Relaxed point defects in Ga3STe2 (C2/m)

Each is one defect in a periodic cell, named by the atoms that it adds and removes. Nearby atoms may have rearranged, and its site needn't be the most stable one. Unless it was free, the lattice is the bulk crystal's, which may come from another functional.

One interstitial Ga atom (Ga25S8Te16, charge -1), loosely relaxed in r2SCAN+rVV10:
49
Lattice="-8.5064 5.9147 0.3773 -2.9525 3.9432 10.0633 8.5064 9.8579 -0.3773" pbc="T T T"
Te 2.832 5.834 0.274
Te 2.656 13.778 0.412
Ga 1.038 7.771 0.53
Te 2.581 9.905 0.541
Ga 0.989 3.925 0.741
Te -5.787 7.837 0.717
Ga 0.839 11.877 0.903
Ga -7.548 5.915 1.21
S -0.199 6.888 2.254
S 0.18 3.687 2.954
Ga 3.407 13.792 2.99
S 0.132 15.793 3.038
S 0.003 12.073 3.092
Ga 3.142 9.936 3.195
Ga -5.059 11.845 3.228
Ga -5.011 7.827 3.279
Te 5.096 11.814 3.37
Te -3.31 9.839 3.579
Te -3.492 13.899 3.635
Ga 1.187 5.683 3.683
Te -3.311 5.854 3.707
Ga 0.778 9.965 3.967
Ga 1.194 13.888 3.973
Ga -0.968 8.164 4.187
Ga -7.214 7.792 4.291
Ga 4.365 11.897 5.892
Ga -4.143 9.895 6.096
Ga -4.2 13.929 6.15
Ga -4.11 5.956 6.226
Te 0.386 6.085 6.218
Te 0.448 13.946 6.518
Te 0.405 10.096 6.711
Te -8.037 7.983 6.8
Ga 2.093 8.082 6.761
S -3.087 11.934 6.855
Ga 2.166 11.968 6.913
S -3.039 4.014 7.148
S -3.059 7.953 7.078
Ga -6.367 10.016 7.084
S -3.075 15.84 7.136
Ga -6.316 6.024 7.241
Ga 4.678 13.889 8.982
Ga -3.754 11.893 9.075
Ga -3.832 7.994 9.279
Ga -3.886 15.843 9.345
Te 2.945 11.946 9.463
Te -5.555 9.985 9.626
Te -5.538 13.8 9.678
Te -5.55 6.021 9.795

One interstitial Ga atom (Ga25S8Te16, charge -3), loosely relaxed in r2SCAN+rVV10:
49
Lattice="-8.5064 5.9147 0.3773 -2.9525 3.9432 10.0633 8.5064 9.8579 -0.3773" pbc="T T T"
Te 2.795 5.835 0.23
Te 2.63 13.794 0.449
Ga 0.992 7.757 0.47
Te 2.525 9.909 0.522
Te -5.801 7.879 0.742
Ga 0.964 3.959 0.879
Ga 0.791 11.887 0.879
Ga -7.533 5.966 1.258
S -0.167 6.789 2.181
Ga 3.442 13.89 3.031
S 0.237 3.692 3.092
S 0 12.075 3.083
S 0.17 15.836 3.08
Ga 3.089 9.932 3.171
Ga -5.017 11.775 3.184
Ga -4.914 7.913 3.293
Te 5.041 11.822 3.387
Te -3.159 9.901 3.476
Te -3.546 13.931 3.608
Ga 1.267 5.724 3.785
Te -3.213 5.936 3.799
Ga -1.039 8.126 3.969
Ga 0.727 9.922 3.963
Ga 1.209 13.898 3.973
Ga -7.107 7.814 4.38
Ga 4.328 11.869 5.908
Te 0.036 6.405 6.003
Ga -4.021 9.582 6.117
Ga -4.29 13.843 6.113
Ga -3.994 5.924 6.351
Te 0.488 14.02 6.531
Ga 1.974 8.064 6.689
Te 0.353 10.162 6.657
Ga -6.328 10.286 6.836
S -3.113 11.962 6.805
Te -7.979 8.017 6.851
Ga 2.133 12.002 6.907
S -3.164 15.797 7.121
S -3.017 3.912 7.201
Ga -6.247 6.097 7.271
S -2.782 7.633 7.392
Ga -3.776 11.875 9
Ga 4.69 13.857 9.032
Ga -3.954 15.782 9.327
Ga -3.832 7.937 9.422
Te -5.532 9.945 9.486
Te 2.921 11.924 9.457
Te -5.614 13.749 9.605
Te -5.569 5.965 9.862

One interstitial Ga atom (Ga25S8Te16, charge +2, atomic moments summing to 0.6 μB), relaxed in r2SCAN+rVV10:
49
Lattice="-8.5064 5.9147 0.3773 -2.9525 3.9432 10.0633 8.5064 9.8579 -0.3773" pbc="T T T"
Te 2.684 5.875 0.301
Te 2.778 9.827 0.286
Te 2.693 13.819 0.324
Te -5.854 7.876 0.708
Ga 1.02 7.891 0.692
Ga 1.039 11.8 0.662
Ga 0.921 3.931 0.795
Ga -7.598 5.906 1.152
Ga -1.306 9.872 2.208
Ga 3.616 9.849 2.812
S 0.222 11.704 2.914
Ga 3.456 13.754 2.853
S 0.124 3.955 3.011
S 0.23 7.99 2.954
S 0.106 15.78 2.997
Ga -5.162 7.765 3.248
Ga -5.11 11.921 3.208
Te 5.24 11.851 3.25
Te -3.265 13.733 3.63
Te -3.366 5.901 3.661
Te -3.568 9.822 3.763
Ga 1.207 5.839 3.93
Ga 1.463 9.865 3.926
Ga 1.257 13.938 3.928
Ga -7.347 7.897 4.297
Ga 4.395 11.859 5.767
Ga -4.156 5.916 6.194
Ga -4.077 13.786 6.162
Te 0.382 5.949 6.427
Ga -4.169 9.83 6.355
Te 0.456 9.886 6.359
Te 0.418 13.805 6.413
Ga 2.148 7.895 6.67
Te -8.123 7.91 6.815
Ga 2.18 11.861 6.774
S -3.034 15.775 6.997
S -3.055 3.968 7.064
S -3.055 7.881 7.11
S -3.025 11.812 7.065
Ga -6.381 5.943 7.18
Ga -6.433 9.872 7.232
Ga 4.644 13.816 8.892
Ga -3.78 15.813 9.201
Ga -3.873 7.88 9.316
Ga -3.814 11.802 9.259
Te 2.952 11.811 9.321
Te -5.61 5.921 9.726
Te -5.516 13.824 9.688
Te -5.585 9.888 9.758

One interstitial Ga atom (Ga25S8Te16, charge -2, atomic moments summing to 0.6 μB), loosely relaxed in r2SCAN+rVV10:
49
Lattice="-8.5064 5.9147 0.3773 -2.9525 3.9432 10.0633 8.5064 9.8579 -0.3773" pbc="T T T"
Te 2.811 5.844 0.271
Te 2.657 13.77 0.435
Ga 1.008 7.768 0.507
Te 2.564 9.9 0.534
Te -5.772 7.842 0.709
Ga 0.997 3.914 0.758
Ga 0.826 11.872 0.9
Ga -7.524 5.932 1.231
S -0.222 6.889 2.228
S 0.215 3.682 2.972
Ga 3.447 13.826 3.012
S 0.024 12.071 3.097
S 0.182 15.817 3.059
Ga 3.13 9.928 3.185
Ga -5.048 11.797 3.225
Ga -4.936 7.861 3.27
Te 5.09 11.803 3.382
Te -3.208 9.859 3.549
Te -3.514 13.903 3.628
Ga 1.188 5.723 3.681
Te -3.243 5.874 3.747
Ga 0.774 9.935 3.986
Ga 1.221 13.891 3.973
Ga -0.983 8.15 4.169
Ga -7.138 7.821 4.328
Ga 4.363 11.892 5.907
Te 0.222 6.217 6.112
Ga -4.161 9.837 6.07
Ga -4.254 13.907 6.138
Ga -4.075 5.95 6.26
Te 0.461 13.956 6.519
Ga 2.023 8.077 6.733
Te 0.371 10.128 6.7
Te -8.023 7.98 6.822
S -3.129 11.948 6.836
Ga 2.159 11.97 6.916
Ga -6.413 10.124 7.046
S -3.01 7.889 7.133
S -3.11 15.814 7.134
S -3.026 3.99 7.174
Ga -6.298 6.038 7.245
Ga 4.693 13.876 9.008
Ga -3.782 11.877 9.051
Ga -3.821 7.958 9.307
Ga -3.912 15.817 9.343
Te 2.942 11.94 9.469
Te -5.543 9.942 9.6
Te -5.575 13.78 9.653
Te -5.555 5.993 9.811

One interstitial Te atom (Ga24S8Te17, charge +2), relaxed in r2SCAN+rVV10:
49
Lattice="-8.5064 5.9147 0.3773 -2.9525 3.9432 10.0633 8.5064 9.8579 -0.3773" pbc="T T T"
Te 2.689 9.9 0.357
Te 2.69 13.821 0.378
Te 2.782 5.997 0.589
Te -5.802 7.887 0.825
Ga 0.95 7.918 0.793
Ga 0.933 11.876 0.8
Ga 1.016 3.928 0.881
Ga -7.548 5.92 1.241
Ga 3.514 9.848 2.871
Ga 3.425 13.772 2.923
S 0.123 3.968 3.026
S 0.121 7.895 2.995
S 0.116 11.854 3.008
S 0.148 15.792 3.063
Te 5.171 11.82 3.326
Ga -5.047 7.88 3.38
Ga -4.992 11.832 3.55
Te -3.348 5.876 3.692
Te -3.297 9.841 3.731
Ga 1.23 9.881 3.718
Te -3.276 13.815 3.685
Ga 1.181 5.949 3.924
Ga 1.215 13.817 3.94
Ga -7.284 7.899 4.325
Ga 4.421 11.79 5.848
Ga -4.221 5.651 6.148
Ga -4.288 10.054 6.163
Ga -4.08 13.872 6.197
Te 0.636 9.915 6.339
Te 0.371 5.994 6.43
Te 0.399 13.828 6.47
Ga 2.218 7.852 6.789
Te -8.079 7.924 6.854
Ga 2.217 11.981 6.883
S -3.463 7.868 7.019
S -3.01 3.887 7.128
S -3.057 11.9 7.055
S -3.014 15.791 7.123
Ga -6.384 5.939 7.257
Ga -6.447 9.935 7.251
Te -1.406 8.89 8.198
Ga 4.7 13.801 8.976
Ga -3.816 11.876 9.274
Ga -3.855 15.786 9.324
Ga -3.965 7.954 9.376
Te 2.934 11.859 9.418
Te -5.585 13.821 9.731
Te -5.562 5.921 9.807
Te -5.608 9.957 9.785

One interstitial Te atom (Ga24S8Te17, charge +4), loosely relaxed in r2SCAN+rVV10:
49
Lattice="-8.5064 5.9147 0.3773 -2.9525 3.9432 10.0633 8.5064 9.8579 -0.3773" pbc="T T T"
Te 2.703 5.897 0.341
Te 2.762 13.703 0.374
Te 2.673 9.871 0.472
Te -5.827 7.812 0.701
Ga 0.918 11.841 0.705
Ga 0.966 3.903 0.78
Ga 0.938 7.869 0.763
Ga -7.527 5.798 1.183
Ga 4.093 10.161 2.626
S -0.245 11.807 2.831
Te 6.106 11.833 2.866
Ga -4.469 3.707 3.018
S 0.149 7.808 2.99
S 0.314 4.02 3.05
S 0.707 15.614 3.126
Ga -5.025 7.727 3.205
Ga -5.007 11.852 3.226
Te -3.251 5.872 3.714
Te -3.334 9.803 3.714
Te -3.267 13.845 3.732
Ga 1.321 5.955 4.005
Ga -0.473 9.783 3.985
Ga -0.396 13.828 4.016
Ga -7.125 8.056 4.399
Te 2.838 11.83 4.477
Ga 5.247 11.89 5.488
Ga -4.17 5.823 6.186
Ga -4.203 9.816 6.238
Ga -4.237 13.904 6.217
Te 0.431 5.935 6.454
Te -0.051 9.753 6.598
Te -0.001 13.954 6.632
Te -8.043 7.913 6.84
Ga 2.022 7.991 6.802
Ga 1.48 11.842 6.805
S -3.181 11.901 7.021
S -2.96 15.798 7.023
S -2.861 3.983 7.076
Ga -6.43 5.825 7.106
S -3.149 7.816 7.067
Ga -6.373 9.901 7.293
Ga 4.695 13.752 8.875
Te 2.869 11.838 9.041
Ga -3.875 15.819 9.189
Ga -3.852 7.878 9.308
Ga -3.865 11.899 9.266
Te -5.563 5.865 9.639
Te -5.598 13.877 9.71
Te -5.539 9.893 9.798

One interstitial Te atom (Ga24S8Te17, charge -2), loosely relaxed in r2SCAN+rVV10:
49
Lattice="-8.5064 5.9147 0.3773 -2.9525 3.9432 10.0633 8.5064 9.8579 -0.3773" pbc="T T T"
Te 2.714 9.878 0.319
Te 2.798 5.924 0.449
Te 2.678 13.831 0.44
Te -5.709 7.873 0.806
Ga 1.111 3.965 0.855
Ga 0.848 7.97 0.949
Ga 0.752 11.647 0.851
Ga -7.515 5.95 1.225
S -0.581 9.757 1.835
Ga 3.143 9.893 2.943
Ga 3.426 13.967 2.964
S 0.259 3.874 3.052
S 0.146 16.069 3.054
S 0.326 7.371 3.189
Te -0.137 12.443 3.211
Ga -4.887 11.755 3.336
Te 4.949 11.852 3.313
Ga -4.908 7.876 3.373
Te -3.446 13.946 3.599
Ga 0.821 9.795 3.707
Te -3.18 5.905 3.775
Te -3.173 9.8 3.806
Ga 1.468 5.647 4.042
Ga 1.309 14.309 4.084
Ga -7.141 7.962 4.333
Ga 4.274 11.886 5.826
Ga -4.202 13.863 6.094
Ga -4.117 9.871 6.236
Ga -4.059 5.951 6.271
Te 0.341 9.888 6.383
Te 0.499 5.872 6.501
Te 0.486 14.006 6.605
Ga 2.093 7.956 6.694
Ga 2.053 11.884 6.783
Te -7.974 7.947 6.866
S -3.054 11.914 6.966
S -3.107 15.849 6.975
S -3.068 3.932 7.144
S -2.976 7.915 7.174
Ga -6.24 6.015 7.345
Ga -6.269 9.889 7.352
Ga 4.677 13.81 8.998
Ga -3.722 11.875 9.218
Ga -3.839 15.826 9.19
Te 2.902 11.856 9.331
Ga -3.703 7.926 9.401
Te -5.575 13.818 9.554
Te -5.47 5.997 9.882
Te -5.442 9.899 9.852

One interstitial Te atom (Ga24S8Te17, charge -4), loosely relaxed in r2SCAN+rVV10:
49
Lattice="-8.5064 5.9147 0.3773 -2.9525 3.9432 10.0633 8.5064 9.8579 -0.3773" pbc="T T T"
Te 2.889 13.743 0.095
Te 2.932 5.887 0.462
Ga 1.09 11.83 0.599
Ga 1.131 3.966 0.71
Te -5.626 7.881 0.679
Te 2.68 9.788 0.85
Ga -7.374 5.879 0.908
Ga 1.029 7.726 0.855
S -0.432 12.217 2.197
Ga 3.387 13.766 2.724
S 0.176 15.991 2.666
S 0.226 3.896 2.876
S 0.045 7.4 2.894
Ga -4.949 7.796 3.29
Te 4.985 11.769 3.283
Ga -4.989 11.755 3.41
Ga 2.878 9.865 3.554
Te -3.277 5.82 3.685
Te -3.216 9.789 3.685
Te -3.509 13.854 3.673
Ga 1.263 5.766 3.881
Ga 0.225 10.028 3.902
Ga 1.473 14.544 3.952
Ga -7.243 7.907 4.1
Te -0.233 12.79 4.734
Ga 4.121 11.892 5.737
Ga -4.221 13.801 6.142
Ga 1.991 15.55 6.077
Ga -4.023 9.755 6.196
Ga -4.119 5.891 6.277
Te 0.546 5.818 6.446
Te -8.027 7.858 6.63
Ga 2.147 7.896 6.91
Te 0.353 9.741 6.903
S -3.167 15.834 6.851
S -3.06 3.885 6.983
S -3.048 11.77 7.031
Ga 1.986 11.811 6.954
S -2.922 7.82 7.089
Ga -6.257 9.735 7.148
Te 0.448 13.888 7.445
Ga 4.752 13.788 8.828
Ga -3.656 15.732 9.102
Ga -3.71 7.789 9.309
Ga -3.674 11.721 9.263
Te 3.177 11.747 9.381
Te -5.459 9.78 9.701
Te -5.328 13.734 9.775
Te -5.323 5.874 9.93

One interstitial Te atom (Ga24S8Te17, charge +1, atomic moments summing to 0.6 μB), relaxed in r2SCAN+rVV10:
49
Lattice="-8.5064 5.9147 0.3773 -2.9525 3.9432 10.0633 8.5064 9.8579 -0.3773" pbc="T T T"
Te 2.686 9.845 0.305
Te 2.705 13.838 0.365
Te 2.718 5.921 0.549
Te -5.842 7.93 0.846
Ga 0.952 7.885 0.812
Ga 0.981 11.855 0.765
Ga 0.907 3.947 0.919
Ga -7.548 5.939 1.245
Ga 3.554 9.853 2.822
Ga 3.456 13.769 2.909
S 0.181 7.906 3.024
S 0.18 11.834 2.972
S 0.142 3.98 3.142
S 0.179 15.792 3.076
Te 5.228 11.836 3.278
Ga -5.053 7.895 3.394
Ga -4.974 11.845 3.458
Te -3.349 5.894 3.723
Te -3.241 13.809 3.658
Te -3.283 9.835 3.772
Ga 1.324 9.885 3.755
Ga 1.242 13.799 3.917
Ga 1.249 5.958 3.965
Ga -7.274 7.918 4.365
Ga 4.494 11.841 5.819
Ga -4.23 5.625 6.183
Ga -4.314 10.092 6.179
Ga -4.086 13.875 6.166
Te 0.687 9.993 6.303
Te 0.38 6.036 6.448
Te 0.394 13.792 6.429
Ga 2.218 7.914 6.785
Ga 2.289 11.993 6.808
Te -8.074 7.918 6.883
S -3.686 7.811 7.127
S -3.066 11.921 7.068
S -2.989 15.803 7.073
S -2.952 3.922 7.161
Ga -6.415 5.893 7.254
Ga -6.472 9.962 7.275
Te -1.577 8.776 8.031
Ga 4.681 13.812 8.997
Ga -3.814 11.856 9.295
Ga -3.803 15.795 9.281
Te 2.954 11.83 9.367
Ga -4.072 7.917 9.545
Te -5.547 13.846 9.723
Te -5.684 5.852 9.819
Te -5.671 9.987 9.815

One interstitial Te atom (Ga24S8Te17, charge +3, atomic moments summing to 0.6 μB), loosely relaxed in r2SCAN+rVV10:
49
Lattice="-8.5064 5.9147 0.3773 -2.9525 3.9432 10.0633 8.5064 9.8579 -0.3773" pbc="T T T"
Te 2.764 13.71 0.333
Te 2.724 5.91 0.36
Te 2.681 9.864 0.447
Te -5.792 7.831 0.705
Ga 0.939 11.839 0.672
Ga 0.985 3.91 0.766
Ga 0.947 7.875 0.769
Ga -7.499 5.821 1.165
Ga 4.087 10.209 2.631
S -0.368 11.843 2.714
Te 6.148 11.837 2.874
Ga -4.492 3.661 3.011
S 0.329 4.036 3.033
S 0.147 7.825 2.994
S 0.756 15.595 3.114
Ga -5.019 7.745 3.225
Ga -4.98 11.865 3.255
Te -3.274 5.855 3.7
Te -3.315 9.808 3.724
Te -3.266 13.872 3.751
Ga 1.325 5.98 3.988
Ga -0.394 9.851 4.004
Ga -0.378 13.809 3.994
Ga -7.149 8.038 4.377
Te 2.735 11.813 4.423
Ga 5.16 11.88 5.449
Ga -4.189 5.815 6.175
Ga -4.196 9.812 6.235
Ga -4.249 13.906 6.223
Te 0.431 5.932 6.444
Te -0.04 9.764 6.634
Te 0.006 13.917 6.611
Te -8.05 7.909 6.824
Ga 2.012 7.998 6.815
Ga 1.604 11.83 6.909
S -3.182 11.899 7.025
S -3.021 15.812 7.028
S -2.931 3.961 7.078
Ga -6.449 5.805 7.087
S -3.153 7.8 7.061
Ga -6.373 9.893 7.274
Ga 4.69 13.752 8.905
Te 2.915 11.836 9.249
Ga -3.877 15.811 9.207
Ga -3.849 7.858 9.302
Ga -3.857 11.88 9.269
Te -5.578 5.857 9.628
Te -5.594 13.856 9.723
Te -5.539 9.874 9.788

One interstitial Te atom (Ga24S8Te17, charge -1, atomic moments summing to 0.6 μB), loosely relaxed in r2SCAN+rVV10:
49
Lattice="-8.5064 5.9147 0.3773 -2.9525 3.9432 10.0633 8.5064 9.8579 -0.3773" pbc="T T T"
Te 2.782 9.85 0.308
Te 2.732 5.913 0.418
Te 2.755 13.856 0.406
Ga 0.951 11.783 0.694
Te -5.734 7.898 0.831
Ga 1.033 3.945 0.861
Ga 0.923 7.952 0.901
Ga -7.509 5.946 1.239
S -0.483 9.949 1.961
Ga 3.217 9.918 2.926
Ga 3.489 13.902 2.946
Te -0.287 12.513 2.959
S 0.185 3.851 3.066
S 0.257 7.392 3.132
S 0.208 15.993 3.089
Ga -4.975 11.747 3.333
Te 5.049 11.823 3.304
Ga -4.946 7.896 3.399
Te -3.493 13.896 3.632
Te -3.218 5.921 3.779
Ga 0.94 9.624 3.752
Te -3.224 9.83 3.819
Ga 1.379 5.639 4.034
Ga 1.361 14.171 4.068
Ga -7.17 7.965 4.375
Ga 4.327 11.879 5.819
Ga -4.204 13.849 6.14
Ga -4.075 5.946 6.28
Ga -4.125 9.895 6.274
Te 0.349 9.922 6.35
Te 0.461 5.898 6.508
Te 0.484 13.94 6.554
Ga 2.084 7.963 6.732
Ga 2.109 11.875 6.79
Te -7.997 7.944 6.905
S -3.073 15.822 6.953
S -3.046 3.942 7.145
S -3.067 11.927 7.064
S -3.01 7.927 7.179
Ga -6.271 5.99 7.327
Ga -6.296 9.905 7.353
Ga 4.69 13.803 8.997
Ga -3.789 15.826 9.169
Te 2.936 11.835 9.335
Ga -3.795 11.933 9.3
Ga -3.766 7.924 9.395
Te -5.593 13.896 9.617
Te -5.503 5.967 9.864
Te -5.468 9.924 9.87

One interstitial S atom (Ga24S9Te16, charge +2), relaxed in r2SCAN+rVV10:
49
Lattice="-8.5064 5.9147 0.3773 -2.9525 3.9432 10.0633 8.5064 9.8579 -0.3773" pbc="T T T"
Te 2.511 5.957 0.247
Te 2.605 13.789 0.329
S -0.256 10.005 0.383
Te 3.284 9.819 0.533
Ga 0.909 3.863 0.788
Te -5.875 7.794 0.791
Ga 1.355 8.134 1.046
Ga 1.439 11.592 1.045
Ga -7.659 5.886 1.297
Ga 3.499 13.794 2.941
S 0.099 3.879 2.964
S 0.231 7.936 3.008
S 0.298 11.863 3.01
S 0.122 15.75 3.134
Ga 3.643 9.838 3.162
Ga -5.085 11.806 3.23
Ga -5.073 7.858 3.338
Te 5.282 11.858 3.423
Te -3.361 9.852 3.647
Te -3.31 5.917 3.677
Te -3.257 13.679 3.718
Ga 1.193 5.818 3.82
Ga 1.314 9.911 3.947
Ga 1.297 13.853 3.984
Ga -7.294 7.888 4.328
Ga 4.374 11.878 5.896
Ga -4.23 13.747 6.14
Ga -4.137 5.917 6.195
Ga -4.18 9.876 6.192
Te 0.26 5.852 6.273
Te 0.327 9.952 6.349
Ga 1.916 7.854 6.46
Te 0.445 13.82 6.501
Te -8.084 7.901 6.862
Ga 2.143 11.832 6.865
S -3.061 7.935 7.029
S -3.165 15.683 7.121
S -3.054 3.97 7.159
Ga -6.348 5.945 7.206
Ga -6.403 9.905 7.2
S -3.137 11.896 7.198
Ga 4.654 13.832 8.97
Ga -4.351 15.476 9.048
Ga -4.341 12.118 9.12
Ga -3.796 7.91 9.234
Te 3.024 11.745 9.449
Te -6.334 13.791 9.429
Te -5.567 5.982 9.749
Te -5.498 9.906 9.821

One interstitial S atom (Ga24S9Te16, charge +4), loosely relaxed in r2SCAN+rVV10:
49
Lattice="-8.5064 5.9147 0.3773 -2.9525 3.9432 10.0633 8.5064 9.8579 -0.3773" pbc="T T T"
Te 2.544 5.94 0.355
Te 2.381 9.822 0.353
Te 2.661 13.767 0.36
Te -5.788 7.885 0.737
S 5.68 9.739 0.837
Ga 0.991 3.875 0.906
Ga 0.778 7.831 0.928
Ga 0.934 11.905 0.976
Ga -7.477 5.926 1.241
S 0.051 3.908 3.024
Ga 3.186 9.848 2.997
S -0.031 11.907 3.044
Ga 3.368 13.824 2.957
S 0.109 15.819 2.994
S -0.064 7.856 3.078
Te 5.01 11.776 3.248
Ga -5.074 7.879 3.325
Ga -5.195 11.783 3.302
Te -3.37 5.885 3.637
Te -3.376 9.882 3.597
Te -3.52 13.816 3.556
Ga 1.089 5.902 3.922
Ga 0.971 9.875 3.95
Ga 1.13 13.862 3.913
Ga -7.309 7.912 4.304
Ga 4.415 11.802 5.828
Ga -4.078 9.845 6.145
Ga -4.072 5.919 6.177
Ga -4.092 13.802 6.191
Te 0.471 5.928 6.493
Te 0.382 9.902 6.534
Te 0.4 13.842 6.467
Ga 2.146 7.937 6.747
Ga 2.116 11.888 6.694
S -2.925 3.919 6.917
Te -8.038 7.901 6.858
S -2.942 7.893 7.01
S -2.931 15.761 7.012
Ga -6.336 5.898 7.123
Ga -6.297 9.869 7.135
S -3.009 11.842 7.058
Ga 4.954 13.804 8.735
Ga -3.623 7.994 9.223
Ga -3.894 11.825 9.2
Ga -3.618 15.597 9.208
Te 3.053 11.834 9.319
Te -5.481 5.846 9.742
Te -5.518 9.777 9.724
Te -5.535 13.856 9.706

One interstitial S atom (Ga24S9Te16, charge -2), loosely relaxed in r2SCAN+rVV10:
49
Lattice="-8.5064 5.9147 0.3773 -2.9525 3.9432 10.0633 8.5064 9.8579 -0.3773" pbc="T T T"
Te 2.666 5.9 0.387
Te 2.726 9.825 0.401
Te 2.683 13.807 0.418
Te -5.895 7.905 0.675
Ga 0.959 7.859 0.785
Ga 1.024 11.823 0.83
Ga 0.678 3.809 0.967
Ga -7.776 6.041 1.346
S -0.653 1.96 1.907
Ga 3.509 13.691 2.929
S 0.106 8.033 2.991
Ga 3.523 9.789 2.97
S 0.183 11.68 3.034
S 0.211 4.455 3.164
S 0.249 15.264 3.183
Ga -5.356 7.864 3.275
Ga -5.041 11.942 3.277
Te 5.227 11.745 3.416
Te -3.461 5.957 3.599
Te -3.532 9.81 3.652
Te -3.199 13.771 3.735
Ga 1.28 9.825 3.917
Ga 1.309 6.242 3.952
Ga 1.36 13.5 4.004
Ga -7.687 7.884 4.063
Ga 4.306 11.806 5.853
Ga -4.237 5.941 6.103
Ga -4.241 9.849 6.166
Ga -4.107 13.796 6.223
Te 0.452 9.853 6.45
Te 0.432 6.035 6.46
Te 0.432 13.739 6.483
Te -8.215 7.914 6.7
Ga 2.196 7.918 6.882
Ga 2.145 11.812 6.943
S -3.13 3.982 6.993
Ga -6.466 5.968 7.05
S -3.128 7.916 7.01
Ga -6.472 9.874 7.113
S -3.105 11.777 7.089
S -3.05 15.768 7.148
Ga 4.679 13.828 8.858
Ga -3.878 7.949 9.239
Ga -3.872 11.798 9.32
Te 2.976 11.831 9.447
Ga -3.791 15.769 9.372
Te -5.643 5.944 9.554
Te -5.681 9.878 9.676
Te -5.553 13.823 9.801

One interstitial S atom (Ga24S9Te16, charge -4), loosely relaxed in r2SCAN+rVV10:
49
Lattice="-8.5064 5.9147 0.3773 -2.9525 3.9432 10.0633 8.5064 9.8579 -0.3773" pbc="T T T"
Te 2.602 9.852 0.096
Te 2.379 13.822 0.313
Te 2.826 5.906 0.451
Ga 0.975 7.806 0.55
Ga 0.94 4.011 0.639
Te -5.899 7.877 0.65
Ga 0.845 11.705 0.957
Ga -7.752 6.029 1.249
Te 5.366 11.858 2.636
S 0.054 7.735 2.692
Ga 3.563 9.916 2.667
Ga 3.504 13.697 2.716
S 0.084 4.012 2.828
S 0.201 15.913 3.059
Ga -5.119 7.993 3.223
S 0.303 11.449 3.208
Ga -5.054 11.938 3.394
Te -3.456 5.945 3.559
Te -3.345 9.902 3.64
Ga 1.142 5.941 3.758
Ga 1.47 9.404 3.804
Te -3.31 13.844 3.856
Ga -7.364 7.998 4.149
Ga 1.853 12.861 4.258
S 3.07 11.331 5.56
Ga 5.627 11.666 5.683
Ga 1.72 8.432 6.013
Ga -4.19 6.015 6.099
Ga -4.264 9.951 6.09
Te 0.379 13.884 6.215
Te 0.329 6.09 6.256
Ga -4.358 13.949 6.429
Te -8.106 8.04 6.701
Ga -6.439 5.982 6.925
S -3.202 8.002 6.962
Te -0.224 9.958 7.034
S -3.282 11.867 6.998
S -3.014 4.339 7.133
Ga -6.451 10.053 7.09
Ga 1.591 11.736 7.246
S -2.862 15.258 7.533
Ga 4.596 14.002 8.855
Ga -3.923 7.945 9.182
Ga -3.94 11.87 9.239
Te 3.015 11.895 9.432
Te -5.76 6.025 9.491
Ga -3.949 15.608 9.504
Te -5.682 9.883 9.651
Te -5.65 13.72 9.92

One interstitial S atom (Ga24S9Te16, charge +1, atomic moments summing to 0.7 μB), relaxed in r2SCAN+rVV10:
49
Lattice="-8.5064 5.9147 0.3773 -2.9525 3.9432 10.0633 8.5064 9.8579 -0.3773" pbc="T T T"
Te 2.575 5.91 0.287
Te 2.705 13.821 0.385
Te 3.014 9.743 0.514
S -0.362 10.635 0.55
Te -5.904 7.799 0.746
Ga 0.932 3.894 0.78
Ga 0.947 8.028 0.793
Ga 1.455 11.738 1.167
Ga -7.635 5.857 1.26
S 0.122 3.899 2.961
S 0.167 7.946 2.997
Ga 3.55 13.863 2.968
Ga 3.601 9.748 3.075
S 0.127 15.763 3.091
Ga -5.083 11.816 3.23
S 0.464 11.926 3.246
Ga -5.065 7.862 3.305
Te 5.212 11.824 3.348
Te -3.361 9.85 3.631
Te -3.248 5.958 3.691
Te -3.226 13.663 3.697
Ga 1.184 5.9 3.806
Ga 1.338 9.822 3.997
Ga 1.373 13.946 4.062
Ga -7.293 7.889 4.289
Ga 4.312 11.847 5.818
Ga -4.216 13.686 6.131
Ga -4.115 5.919 6.204
Ga -4.15 9.872 6.184
Te 0.267 5.825 6.272
Te 0.351 9.866 6.42
Te 0.418 13.862 6.522
Ga 1.969 7.777 6.556
Te -8.066 7.883 6.83
Ga 2.08 11.845 6.804
S -3.072 3.928 7.113
S -3.054 7.92 7.066
S -3.089 11.836 7.139
S -3.222 15.706 7.063
Ga -6.326 5.941 7.231
Ga -6.384 9.892 7.161
Ga 4.655 13.77 8.932
Ga -4.417 15.587 8.993
Ga -3.845 7.893 9.261
Ga -3.98 11.938 9.307
Te 2.896 11.805 9.362
Te -6.105 13.626 9.486
Te -5.579 9.827 9.746
Te -5.548 5.916 9.778

One interstitial S atom (Ga24S9Te16, charge -1, atomic moments summing to 0.7 μB), loosely relaxed in r2SCAN+rVV10:
49
Lattice="-8.5064 5.9147 0.3773 -2.9525 3.9432 10.0633 8.5064 9.8579 -0.3773" pbc="T T T"
Te 2.64 5.909 0.383
Te 2.707 9.814 0.386
Te 2.667 13.785 0.383
Te -5.839 7.903 0.687
Ga 0.919 7.881 0.803
Ga 0.992 11.803 0.818
Ga 0.771 3.873 0.947
Ga -7.707 6.016 1.289
S -0.586 1.988 1.905
Ga 3.471 13.721 2.903
S 0.087 8.012 3.012
Ga 3.485 9.792 2.954
S 0.145 11.69 3.018
S 0.239 15.34 3.137
S 0.218 4.428 3.154
Ga -5.297 7.863 3.288
Ga -5.042 11.912 3.304
Te 5.179 11.758 3.38
Te -3.45 5.938 3.627
Te -3.496 9.809 3.68
Te -3.231 13.783 3.718
Ga 1.253 9.832 3.911
Ga 1.301 6.232 3.968
Ga 1.303 13.517 3.968
Ga -7.617 7.913 4.092
Ga 4.33 11.801 5.858
Ga -4.216 5.924 6.14
Ga -4.22 9.843 6.2
Ga -4.115 13.798 6.22
Te 0.449 9.862 6.444
Te 0.435 6.016 6.468
Te 0.423 13.75 6.454
Te -8.214 7.916 6.704
Ga 2.189 7.921 6.878
Ga 2.15 11.822 6.912
S -3.112 3.966 7.022
Ga -6.464 5.965 7.043
S -3.116 7.893 7.061
Ga -6.456 9.86 7.137
S -3.103 11.787 7.1
S -3.041 15.769 7.132
Ga 4.653 13.831 8.873
Ga -3.91 7.905 9.272
Ga -3.883 11.802 9.317
Ga -3.804 15.764 9.348
Te 2.959 11.825 9.434
Te -5.684 5.931 9.569
Te -5.664 9.866 9.713
Te -5.555 13.821 9.798
